Relaxed structures: Tl(0001) on TaN(110) (rock salt structure)

The metal film is strained to fit the substrate, and the learned potential PET-MAD placed it. DFT then relaxed the substrate's upper half and the film's two nearest planes, with the rest of the film rigid.

The substrate's slab alone (36 N and 36 Ta atoms), relaxed in r2SCAN+rVV10:
72
Lattice="6.2042 0 0 0 13.1611 0 0 0 29.6949" pbc="T T F"
N 0 2.274 5.5
N 3.102 2.274 5.5
N 0 6.661 5.5
N 3.102 6.661 5.5
N 0 11.048 5.5
N 3.102 11.048 5.5
Ta 0 0.008 5.679
Ta 3.102 0.008 5.679
Ta 0 4.395 5.679
Ta 3.102 4.395 5.679
Ta 0 8.782 5.679
Ta 3.102 8.782 5.679
Ta 1.551 2.477 6.866
Ta 4.653 2.477 6.866
Ta 1.551 6.864 6.866
Ta 4.653 6.864 6.866
Ta 1.551 11.251 6.866
Ta 4.653 11.251 6.866
N 1.551 0.369 7.075
N 4.653 0.369 7.075
N 1.551 4.756 7.075
N 4.653 4.756 7.075
N 1.551 9.143 7.075
N 4.653 9.143 7.075
Ta 0 0 8.581
Ta 3.102 0 8.581
N 0 2.193 8.581
N 3.102 2.193 8.581
Ta 0 4.387 8.581
Ta 3.102 4.387 8.581
N 0 6.581 8.581
N 3.102 6.581 8.581
Ta 0 8.774 8.581
Ta 3.102 8.774 8.581
N 0 10.968 8.581
N 3.102 10.968 8.581
N 1.552 0.304 10.025
Ta 1.551 2.518 10.001
Ta 4.654 2.483 10.04
Ta 4.653 6.826 10.04
Ta 1.551 6.857 10.042
Ta 4.654 11.269 10.039
N 4.653 4.664 10.109
N 1.551 9.044 10.136
Ta 1.55 11.194 10.121
N 4.653 0.303 10.155
N 1.551 4.679 10.185
N 4.653 9.04 10.163
N 0.03 2.316 11.584
N 3.073 2.317 11.583
N 3.13 6.663 11.61
N 6.176 6.662 11.61
N 0.002 10.994 11.633
N 3.1 10.996 11.632
Ta 0.098 0.126 11.741
Ta 3.004 0.128 11.742
Ta 3.136 4.511 11.879
Ta 6.17 4.51 11.879
Ta 0.018 8.851 11.896
Ta 3.083 8.851 11.896
Ta 4.653 2.472 13.043
N 1.551 4.508 13.036
Ta 4.653 11.372 13.025
N 4.653 0.191 13.122
Ta 1.551 2.018 13.078
Ta 4.653 6.46 13.098
Ta 1.551 6.998 13.061
N 4.653 8.92 13.083
Ta 1.55 11.2 13.088
N 1.551 9.07 13.344
N 1.55 0.066 13.459
N 4.652 4.467 13.477

The strained film alone (32 Tl atoms), relaxed in r2SCAN+rVV10:
32
Lattice="6.2042 0 0 0 13.1611 0 0 0 29.6949" pbc="T T F"
Tl 2.96 8.036 15.843
Tl 6.058 9.683 15.827
Tl 2.964 1.462 15.858
Tl 6.054 3.103 15.852
Tl 2.956 4.747 15.872
Tl 6.067 6.397 15.889
Tl 2.955 11.325 15.877
Tl 6.064 12.971 15.862
Tl 4.84 1.394 18.574
Tl 1.734 3.037 18.567
Tl 4.851 4.681 18.589
Tl 1.752 6.334 18.58
Tl 4.843 7.98 18.575
Tl 1.735 9.616 18.572
Tl 4.85 11.262 18.57
Tl 1.75 12.907 18.584
Tl 2.935 1.354 21.164
Tl 6.037 3 21.164
Tl 2.935 4.645 21.164
Tl 6.037 6.29 21.164
Tl 2.935 7.935 21.164
Tl 6.037 9.58 21.164
Tl 2.935 11.225 21.164
Tl 6.037 12.87 21.164
Tl 5.003 1.354 23.922
Tl 1.901 3 23.922
Tl 5.003 4.645 23.922
Tl 1.901 6.29 23.922
Tl 5.003 7.935 23.922
Tl 1.901 9.58 23.922
Tl 5.003 11.225 23.922
Tl 1.901 12.87 23.922

The substrate's slab alone (36 N and 36 Ta atoms), relaxed in r2SCAN+rVV10:
72
Lattice="6.2042 0 0 0 13.1611 0 0 0 29.6949" pbc="T T F"
N 0 2.274 5.5
N 3.102 2.274 5.5
N 0 6.661 5.5
N 3.102 6.661 5.5
N 0 11.048 5.5
N 3.102 11.048 5.5
Ta 0 0.008 5.679
Ta 3.102 0.008 5.679
Ta 0 4.395 5.679
Ta 3.102 4.395 5.679
Ta 0 8.782 5.679
Ta 3.102 8.782 5.679
Ta 1.551 2.477 6.866
Ta 4.653 2.477 6.866
Ta 1.551 6.864 6.866
Ta 4.653 6.864 6.866
Ta 1.551 11.251 6.866
Ta 4.653 11.251 6.866
N 1.551 0.369 7.075
N 4.653 0.369 7.075
N 1.551 4.756 7.075
N 4.653 4.756 7.075
N 1.551 9.143 7.075
N 4.653 9.143 7.075
Ta 0 0 8.581
Ta 3.102 0 8.581
N 0 2.193 8.581
N 3.102 2.193 8.581
Ta 0 4.387 8.581
Ta 3.102 4.387 8.581
N 0 6.581 8.581
N 3.102 6.581 8.581
Ta 0 8.774 8.581
Ta 3.102 8.774 8.581
N 0 10.968 8.581
N 3.102 10.968 8.581
N 1.551 0.285 10.106
N 4.653 0.286 10.106
Ta 1.549 2.458 10.072
Ta 4.655 2.458 10.072
N 1.551 4.67 10.105
N 4.653 4.67 10.105
Ta 1.553 6.847 10.071
Ta 4.651 6.847 10.071
N 1.55 9.061 10.102
N 4.654 9.061 10.102
Ta 1.551 11.239 10.07
Ta 4.653 11.239 10.07
N 0 2.123 11.582
N 3.102 2.124 11.58
N 0 6.509 11.577
N 3.102 6.507 11.579
N 0 10.898 11.577
N 3.102 10.898 11.577
Ta -0.001 0.017 11.814
Ta 3.102 0.018 11.814
Ta -0.001 4.404 11.814
Ta 3.102 4.404 11.815
Ta 0 8.792 11.807
Ta 3.102 8.791 11.805
Ta 1.551 2.469 12.992
Ta 4.652 2.468 12.992
Ta 1.551 6.868 12.99
Ta 4.653 6.867 12.989
Ta 1.551 11.239 12.988
Ta 4.652 11.239 12.988
N 1.551 0.222 13.183
N 4.653 0.223 13.184
N 1.55 4.611 13.18
N 4.653 4.611 13.18
N 1.551 9.002 13.185
N 4.653 9.002 13.184

The strained film alone (32 Tl atoms), relaxed in r2SCAN+rVV10:
32
Lattice="6.2042 0 0 0 13.1611 0 0 0 29.6949" pbc="T T F"
Tl 2.658 1.375 15.441
Tl 5.76 3.02 15.441
Tl 2.658 4.665 15.441
Tl 5.76 6.31 15.441
Tl 2.658 7.955 15.441
Tl 5.76 9.601 15.441
Tl 2.658 11.246 15.441
Tl 5.76 12.891 15.441
Tl 4.599 1.374 18.142
Tl 1.497 3.019 18.142
Tl 4.599 4.664 18.142
Tl 1.497 6.309 18.142
Tl 4.599 7.955 18.142
Tl 1.497 9.6 18.142
Tl 4.599 11.245 18.142
Tl 1.497 12.89 18.142
Tl 2.73 1.375 20.695
Tl 5.832 3.02 20.695
Tl 2.73 4.666 20.695
Tl 5.832 6.311 20.695
Tl 2.73 7.956 20.695
Tl 5.832 9.601 20.695
Tl 2.73 11.246 20.695
Tl 5.832 12.891 20.695
Tl 4.798 1.375 23.454
Tl 1.696 3.02 23.454
Tl 4.798 4.666 23.454
Tl 1.696 6.311 23.454
Tl 4.798 7.956 23.454
Tl 1.696 9.601 23.454
Tl 4.798 11.246 23.454
Tl 1.696 12.891 23.454
